Relaxed structures: amorphous B51C29N15H5 at 2.817 g/cm³

A learned potential made each cell by melting and quenching, and DFT then relaxed it at 0 K.

A cell of the glass, at a fixed density (B53C30H5N16), relaxed in r2SCAN+rVV10:
104
Lattice="8.8161 0 0 0 8.8161 0 0 0 8.8161" pbc="T T T"
B 4.815 2.607 0.027
N 8.738 7.616 0.048
B 0.981 3.535 0.223
B 4.148 6.439 0.189
C 2.556 6.588 0.21
B 0.034 4.853 0.646
B 3.61 8.078 0.649
B 1.191 1.909 0.691
B 1.162 7.094 0.871
B 7.697 0.927 1.329
B 6.722 5.728 1.288
N 5.05 5.832 1.258
B 7.87 7.966 1.325
B 2.553 0.085 1.541
C 4.229 2.298 1.491
B 6.678 3.014 1.475
B 1.962 3.176 1.555
N 0.697 5.744 1.618
B 2.761 1.681 1.734
N 2.828 4.261 1.743
B 2.285 5.576 1.721
N 0.186 1.548 1.765
B 4.233 7.047 2.022
N 1.382 8.151 1.951
N 6.615 1.561 2.14
C 6.816 4.347 2.142
C 7.243 6.913 2.123
B 4 3.682 2.203
B 5.347 4.749 2.194
B 5.153 1.485 2.308
B 0.191 0.15 2.402
N 2.955 6.401 2.74
B 8.654 6.372 2.729
B 0.602 2.31 2.949
N 2.035 2.277 2.987
H 8.781 4.201 3.039
B 1.905 7.374 3.322
N 4.915 7.27 3.364
B 6.475 7.173 3.505
C 4.706 4.549 3.589
C 4.86 0.996 3.705
B 6.465 0.982 3.738
B 6.484 4.593 3.732
C 8.7 3.402 3.794
B 4.024 6.014 3.809
B 4.175 8.492 3.781
C 0.486 6.899 4.005
B 8.617 8.453 3.994
C 7.313 3.326 4.205
N 7.047 8.441 4.19
B 2.564 2.782 4.311
C 2.718 8.358 4.261
N 6.692 5.923 4.37
N 2.181 4.144 4.581
B 4.222 1.922 4.792
C 6.898 2.122 4.83
B 4.49 3.6 4.791
B 0.798 4.151 4.82
B 1.937 0.625 4.953
C 0.404 0.514 5.266
N 3.544 6.188 5.261
B 2.645 7.34 5.405
H 4.715 8.314 5.399
C 2.699 1.783 5.498
C 5.681 2.409 5.642
B 0.435 6.487 5.591
B 2.827 4.837 5.7
B 6.991 5.966 5.728
B 6.781 8.444 5.707
B 8.087 1.523 5.766
C 0.51 4.951 6.13
C 5.326 8.764 6.188
C 4.931 1.382 6.342
B 5.634 3.791 6.255
C 4.189 4.217 6.378
B 8.249 8.66 6.388
B 8.213 4.011 6.516
C 6.806 4.642 6.52
B 4.313 5.783 6.456
C 7.685 7.125 6.477
C 1.648 7.315 6.544
B 1.044 8.718 6.721
C 1.802 4.875 6.933
B 2.494 2.008 7.035
C 8.353 2.543 6.96
C 4.827 8.141 7.392
B 2.022 6.269 7.598
C 4.837 6.681 7.602
C 4.202 1.601 7.673
B 3.619 3.319 7.653
C 2.026 3.616 7.743
H 5.861 6.349 7.712
B 0.85 2.441 7.789
C 1.487 0.926 7.905
B 6.825 4.423 8.044
B 7.952 6.728 7.983
B 8.695 0.107 8.064
B 7.33 2.136 8.065
C 4.218 0.131 8.27
H 2.261 0.382 8.435
N 7.591 0.872 8.66
H 4.151 3.789 8.69
C 6.357 3.118 8.76
N 7.577 5.482 8.768

A cell of the glass, at a fixed density (B52C30H5N15), relaxed in r2SCAN+rVV10:
102
Lattice="8.7529 0 0 0 8.7529 0 0 0 8.7529" pbc="T T T"
B 5.005 3.039 0.023
B 8.647 8.722 0.025
C 7.093 0.514 0.078
H 1.675 3.05 0.124
C 2.329 2.18 0.224
C 7.806 3.046 0.192
C 7.423 4.412 0.191
H 2.9 8.282 0.179
B 8.343 7.077 0.286
B 6.67 1.998 0.521
B 1.835 5.858 0.591
C 4.092 4.232 0.754
B 3.189 6.88 0.842
C 5.689 6.211 0.914
B 3.601 2.712 1.039
B 8.455 5.316 0.964
B 1.54 1.141 1.052
C 4.719 0.223 1.195
B 5.035 1.752 1.195
H 1.031 3.883 1.288
B 5.474 4.739 1.254
H 2.227 0.182 1.474
B 6.273 8.526 1.483
B 8.187 2.556 1.608
C 1.203 4.864 1.725
C 7.936 6.624 1.812
B 1.89 7.549 1.795
B 0.21 7.871 1.79
C 6.431 7 1.903
C 0.484 1.528 2.097
B 6.597 2.056 2.311
B 4.024 3.906 2.357
C 3.267 7.164 2.383
C 4.47 2.457 2.532
B 4.188 8.391 2.526
B 6.405 4.245 2.557
B 0.341 5.956 2.63
N 8.522 0.292 2.719
C 6.987 0.614 2.704
C 7.505 3.262 2.791
B 1.641 4.574 3.317
B 1.231 2.037 3.414
N 3.252 4.59 3.434
B 6.31 6.595 3.427
B 3.485 6.112 3.492
B 4.311 1.593 3.817
C 6.295 5.141 3.792
N 1.039 5.878 3.833
B 6.174 8.705 3.752
C 4.643 0.117 3.92
B 0.651 0.013 4.047
N 1.741 0.886 4.082
C 1.006 3.36 4.151
C 8.206 3.437 4.177
N 6.792 7.56 4.323
B 7.614 4.885 4.522
H 7.308 1.506 4.557
N 4.017 6.512 4.718
B 3.664 3.88 4.785
B 5.586 4.312 4.943
C 3.791 2.276 5.086
C 7.479 2.424 5.147
B 0.745 6.373 5.152
N 0.431 7.908 5.198
B 4.201 7.924 5.197
B 2.561 1.148 5.307
C 6.139 2.977 5.35
B 7.635 7.383 5.459
B 4.448 5.504 5.641
N 8.042 5.893 5.552
B 1.413 3.416 5.752
B 5.086 2.174 6.134
N 2.811 4.134 6.059
N 2.992 8.603 6.073
B 5.487 8.292 6.204
C 1.643 1.95 6.441
N 1.67 6.343 6.426
B 1.632 7.925 6.453
C 7.889 1.794 6.556
N 6.913 8.021 6.61
B 7.962 4.984 6.673
N 5.265 0.861 6.817
C 0.483 1.244 6.768
B 3.535 3.013 6.803
B 2.865 5.464 6.757
C 0.427 4.074 6.862
B 5.581 4.556 6.9
B 6.754 0.836 7.227
N 4.901 3.252 7.319
B 4.396 5.846 7.285
B 3.7 0.494 7.374
B 0.986 5.416 7.409
C 0.746 0.057 7.541
C 2.781 1.865 7.539
B 8.413 2.95 7.551
C 6.866 5.044 7.726
B 7.205 7.918 8.046
B 6.388 6.367 8.342
B 3.38 5.372 8.602
N 0.521 6.058 8.596
B 4.634 6.839 8.584
C 4.029 8.312 8.733

A cell of the glass, at a fixed density (B53C30H5N16), relaxed in r2SCAN+rVV10:
104
Lattice="8.8161 0 0 0 8.8161 0 0 0 8.8161" pbc="T T T"
N 1.866 1.471 0.137
C 1.421 5.396 0.148
B 2.508 4.343 0.248
B 8.51 5.476 0.263
B 4.914 8.559 0.325
B 7.277 0.684 0.441
B 0.831 0.417 0.453
B 3.074 0.743 0.492
C 8.767 2.867 0.55
C 5.029 2.73 0.572
C 8.33 6.929 0.684
C 3.722 6.548 1.048
B 0.909 7.667 0.961
H 4.071 5.503 1.082
C 7.576 2.082 1.173
B 1.355 2.441 1.156
B 8.73 4.252 1.232
B 6.215 5.399 1.181
B 2.112 6.474 1.174
B 6.308 2.95 1.312
N 2.608 3.469 1.397
B 7.206 7.527 1.406
B 3.841 2.589 1.625
N 4.843 8.698 1.834
N 6.128 6.7 1.949
C 0.508 0.029 2.005
N 6.373 4.239 1.98
B 7.803 0.089 2.238
H 5.718 0.219 2.222
B 3.705 0.812 2.221
H 7.843 2.05 2.232
B 4.615 7.183 2.157
B 1.725 7.805 2.499
N 0.379 4.285 2.637
N 1.263 2.188 2.658
B 1.952 3.755 2.683
N 1.653 6.399 2.858
B 1.366 0.78 3.104
C 2.706 8.808 3.215
B 4.371 2.307 3.259
B 6.206 4.122 3.377
B 0.529 5.567 3.353
B 2.863 5.818 3.433
B 0.444 3.03 3.453
B 5.988 6.717 3.498
C 7.28 0.316 3.72
C 5.898 2.589 3.687
C 4.149 6.63 3.654
C 2.54 4.441 3.912
C 6.995 1.815 3.952
B 3.887 0.833 4.063
H 0.706 0.657 4.209
C 6.345 5.414 4.262
N 6.189 8.122 4.316
B 3.709 3.64 4.392
B 3.568 7.873 4.471
C 3.256 2.114 4.682
C 0.042 5.651 4.75
B 8.456 0.009 4.845
B 4.914 5.732 4.764
C 4.873 8.745 4.834
N 0.693 2.983 4.898
B 8.026 2.442 5.12
B 1.324 4.609 5.056
B 7.508 4.918 5.06
B 1.806 1.99 5.244
B 8.73 7.134 5.385
B 7.028 7.562 5.464
N 7.29 3.586 5.837
B 4.592 4.279 5.783
N 2.696 7.599 5.771
C 7.971 1.08 5.92
H 6.885 1 6.041
B 1.29 8.142 6.036
B 3.709 2.721 6.088
B 5.79 3.194 6.092
C 4.471 5.826 6.202
B 3.008 6.218 6.152
C 4.835 0.384 6.253
C 1.76 0.9 6.426
C 2.027 4.966 6.406
C 4.933 1.913 6.68
B 3.23 0.009 6.787
C 3.034 3.935 6.804
N 6.626 7.388 6.834
C 0.476 7.063 7.011
B 7.975 3.83 7.161
B 5.889 8.55 7.172
B 8.587 1.342 7.26
B 7.777 6.547 7.256
B 1.298 5.782 7.483
B 1.455 1.941 7.563
B 5.07 6.268 7.581
C 0.101 2.807 7.832
C 7.504 5.133 7.837
N 3.512 4.147 8.09
B 5.168 1.76 8.205
B 0.101 7.858 8.308
C 3.431 8.477 8.336
N 8.439 0.428 8.386
N 6.019 0.499 8.445
C 5.967 5.21 8.406
B 4.904 4 8.507
C 4.269 7.242 8.596

A cell of the glass, at a fixed density (B53C30H6N15), relaxed in r2SCAN+rVV10:
104
Lattice="8.7831 0 0 0 8.7831 0 0 0 8.7831" pbc="T T T"
N 1.634 5.05 0.023
C 8.729 1.118 0.139
B 4.743 3.531 0.096
C 3.407 2.721 0.184
C 3.649 1.273 0.655
B 3.134 5.316 0.652
B 0.571 5.746 0.686
C 0.727 7.28 0.71
C 2.348 0.491 0.778
N 3.445 6.902 0.866
C 8.039 5.053 1.062
C 5.825 6.293 1.058
B 5.944 8.046 1.051
H 6.895 1.246 1.224
B 2.268 7.724 1.233
N 5.758 3.605 1.344
B 0.84 1.46 1.373
N 1.3 2.966 1.538
B 2.759 3.338 1.46
B 7.236 3.775 1.664
B 7.189 6.143 1.679
C 6.718 0.386 1.843
B 4.624 7.15 1.78
C 4.26 1.428 2.062
B 5.313 4.94 2.112
B 3.485 4.556 2.242
B 0.483 7.439 2.281
B 5.292 0.249 2.436
B 5.056 2.721 2.374
B 7.908 8.589 2.458
B 1.994 0.222 2.55
C 0.446 0.582 2.72
N 7.848 7.029 2.717
C 7.847 3.086 2.849
B 0.567 3.37 2.828
C 1.834 7.306 2.962
B 3.181 1.284 3.192
B 2.825 6.162 3.206
N 4.216 6.801 3.272
C 6.163 5.225 3.506
B 6.978 2.089 3.617
C 2.636 4.779 3.705
C 5.62 2.766 3.809
B 7.111 6.435 3.867
N 5.328 0.033 4.047
B 6.842 3.87 3.977
C 1.328 4.095 4.03
B 4.948 5.819 4.219
B 4.201 7.946 4.162
H 5.028 0.975 4.327
B 0.222 0.79 4.369
H 3.381 4.416 4.409
B 1.863 7.871 4.432
B 1.713 2.473 4.493
C 3.234 1.98 4.587
N 7.484 1.14 4.685
B 4.576 2.806 4.867
N 3.151 8.086 5.097
B 6.551 8.636 5.052
C 7.006 7.108 5.22
C 0.686 8.299 5.225
B 0.156 4.719 5.355
C 7.509 3.886 5.484
B 1.492 3.68 5.636
C 4.469 5.928 5.69
B 7.718 2.118 5.83
B 0.883 2.037 5.876
B 3.136 1.234 6.033
B 3.285 7.002 6.039
B 8.432 7.348 5.997
B 5.712 6.752 6.108
H 1.183 8.64 6.123
N 5.072 3.459 6.205
N 0.343 5.872 6.345
B 8.744 3.362 6.387
B 6.327 4.285 6.396
C 2.502 4.182 6.704
B 4.02 4.576 6.71
B 5.433 8.614 6.682
C 4.441 0.992 6.815
C 1.921 1.625 6.997
H 8.33 5.699 6.964
N 6.989 1.729 7.111
B 5.435 2.237 7.068
B 6.957 0.166 7.306
B 1.752 5.545 7.262
C 2.483 6.968 7.328
N 8.011 8.005 7.3
N 6.614 5.013 7.667
C 5.186 7.207 7.657
C 2.352 2.945 7.786
N 8.606 3.501 7.937
B 8.022 2.116 8.125
B 1.355 0.806 8.197
H 5.54 2.683 8.247
B 3.731 6.853 8.177
B 4.501 0.682 8.302
C 4.365 4.947 8.277
B 1.674 7.944 8.267
C 5.712 8.469 8.345
B 7.702 4.569 8.428
C 5.592 5.81 8.383
B 0.022 8.395 8.446
B 1.218 3.577 8.689

A cell of the glass, at a fixed density (B53C30H5N16), relaxed in r2SCAN+rVV10:
104
Lattice="8.8161 0 0 0 8.8161 0 0 0 8.8161" pbc="T T T"
B 2.223 0.16 0.123
H 4.881 2.764 0.135
B 1.705 4.615 0.179
B 7.116 4.877 0.189
C 2.442 3.203 0.256
B 1.255 2.207 0.359
C 1.581 7.481 0.397
B 7.446 2.236 0.458
C 7.912 6.252 0.479
B 6.599 7.033 0.575
C 4.866 0.808 0.99
B 2.522 5.968 0.955
C 4.755 2.37 1.143
N 7.19 3.696 1.087
B 4.633 6.875 1.231
C 1.336 1.026 1.296
B 6.23 0.137 1.392
C 3.283 2.753 1.495
N 3.868 5.762 1.594
C 7.352 1.133 1.659
B 1.326 5.193 1.733
B 8.684 5.885 1.765
H 4.411 0.441 1.895
B 5.851 3.361 1.869
B 1.384 6.896 1.899
C 5.947 7.376 1.968
B 8.786 0.745 2.099
B 2.52 1.465 2.084
H 0.614 2.535 2.224
B 4.2 4.619 2.339
B 7.858 3.892 2.574
B 2.958 3.577 2.848
C 1.556 4.263 2.931
C 0.411 3.246 3.001
N 7.943 5.502 2.987
N 3.092 0.744 3.143
B 6.608 1.641 3.078
B 6.518 6.155 3.127
N 1.719 7.482 3.177
C 6.623 3.228 3.286
B 5.589 4.615 3.314
B 2.958 8.169 3.3
B 5.492 8.096 3.622
B 8.616 0.436 3.694
N 5.489 0.846 3.82
B 4.135 1.448 3.794
N 4.144 7.558 3.773
B 4.003 4.289 4.002
B 0.7 7.964 4.088
B 1.821 4.884 4.293
B 0.624 2.562 4.41
C 3.508 2.744 4.39
B 8.477 5.528 4.413
N 6.54 7.24 4.411
B 6.433 3.665 4.73
N 3.156 5.38 4.701
B 3.945 6.586 4.706
B 7.842 8.053 4.698
B 1.11 0.913 4.925
C 7.597 0.795 5.02
C 2.136 2.387 5.034
C 0.165 6.858 5.185
B 6.068 1.11 5.349
N 7.611 4.599 5.268
B 1.342 3.786 5.395
B 8.534 3.447 5.645
B 6.104 6.437 5.61
C 8.626 1.685 5.663
C 5.86 2.697 5.745
B 4.333 2.978 5.922
H 3.052 8.472 5.911
N 4.656 6.47 5.967
B 1.859 8.57 6.134
B 3.324 5.378 6.282
C 1.221 7.116 6.264
B 2.341 1.603 6.444
C 7.057 5.412 6.357
C 5.525 0.158 6.607
C 0.861 3.795 6.79
N 3.737 4.096 6.781
B 8.504 7.263 6.79
N 3.687 1.94 6.909
B 5.193 7.508 6.93
C 2.042 6.064 6.971
B 0.051 2.603 7.091
B 6.375 3.004 7.14
N 1.666 0.641 7.419
B 4.367 0.781 7.418
C 6.517 4.595 7.416
B 6.677 0.56 7.582
C 1.024 5.006 7.618
B 0.229 0.814 7.712
B 3.24 3.194 7.719
C 8.028 8.501 7.707
B 8.444 5.722 7.816
N 6.587 1.955 8.06
B 2.7 6.744 8.246
C 5.571 6.819 8.237
C 5.673 5.302 8.347
N 8.798 2.126 8.471
B 0.062 7.353 8.562
C 4.115 7.45 8.651
C 3.904 0.163 8.758
H 4.856 4.762 8.784

A cell of the glass, at a fixed density (B52C30H5N15), relaxed in r2SCAN+rVV10:
102
Lattice="8.7529 0 0 0 8.7529 0 0 0 8.7529" pbc="T T T"
B 6.524 2.3 0.04
B 5.077 7.742 0.239
B 1.554 2.278 0.315
C 0.719 4.796 0.259
B 3.842 6.438 0.334
B 5.473 6.008 0.417
B 7.702 7.349 0.49
C 2.877 1.447 0.638
C 2.475 8.749 0.704
H 7.683 0.68 0.758
N 5.595 1.484 0.791
B 4.313 2.175 0.783
B 1.609 5.909 0.8
C 3.614 7.763 1.036
C 8.738 3.758 1.066
B 4.488 4.676 1.123
C 6.279 7.125 1.16
B 0.566 7.25 1.282
H 0.594 0.689 1.37
H 5.799 4.342 1.442
N 1.072 2.86 1.472
C 1.241 8.612 1.65
B 5.569 0.565 1.896
B 3.346 1.781 2.129
C 8.02 4.414 2.26
H 5.389 2.409 2.426
C 1.28 6.181 2.448
B 6.539 4.086 2.517
C 3.642 4.595 2.481
B 8.476 5.853 2.53
B 6.837 7.613 2.504
B 3.998 7.886 2.539
N 6.827 0.283 2.656
C 4.216 0.617 2.766
B 1.732 2.57 2.761
N 6.235 2.648 2.942
B 2.18 4.934 2.875
B 3.553 3.115 3.019
B 7.234 1.547 3.116
B 1.117 0.028 3.194
B 4.595 5.507 3.284
N 7.569 6.713 3.481
N 4.45 6.913 3.507
N 1.009 1.464 3.645
B 1.573 7.227 3.645
B 8.662 3.778 3.686
N 5.832 4.781 3.729
C 1.542 3.854 3.778
C 8.399 2.133 3.904
B 8.694 7.379 4.141
B 4.565 1.034 4.151
B 5.685 3.227 4.254
N 4.24 2.564 4.38
B 6.832 5.687 4.469
B 4.758 7.423 4.888
N 7.997 4.735 4.956
N 5.053 0.161 5.092
B 1.384 1.597 5.076
B 1.828 3.248 5.226
C 0.839 6.707 5.19
B 2.112 7.777 5.19
H 7.159 8.673 5.271
B 7.726 1.952 5.434
N 6.485 2.816 5.409
B 0.506 5.275 5.503
N 5.916 6.451 5.485
B 3.406 2.445 5.608
C 1.432 0.306 5.796
B 7.601 3.714 5.985
C 3.455 7.539 6.033
C 7.595 0.507 6.097
B 2.838 4.032 6.313
C 3.837 5.11 6.322
B 5.36 5.217 6.335
C 1.225 4.241 6.399
B 4.523 0.102 6.464
B 5.963 3.661 6.513
B 0.364 2.917 6.589
C 0.159 8.714 6.569
N 3.677 1.407 6.75
B 2.573 0.188 6.82
B 0.147 7.065 6.769
B 3.278 6.341 6.95
B 6.157 6.894 6.867
B 6.838 0.182 7.457
N 5.518 8.219 7.515
B 7.567 6.252 7.598
B 7.135 4.101 7.725
C 6.187 5.574 7.845
C 0.386 0.541 7.932
C 5.678 3.23 7.931
C 3.128 3.647 7.868
C 0.437 2.126 7.968
B 3.378 2.12 7.998
B 1.883 4.552 7.983
B 1.458 7.107 8.098
C 1.799 8.579 8.142
C 2.574 6.024 8.263
C 7.878 0.08 8.636
B 0.11 6.205 8.581
C 7.977 2.982 8.696
C 4.4 3.544 8.676
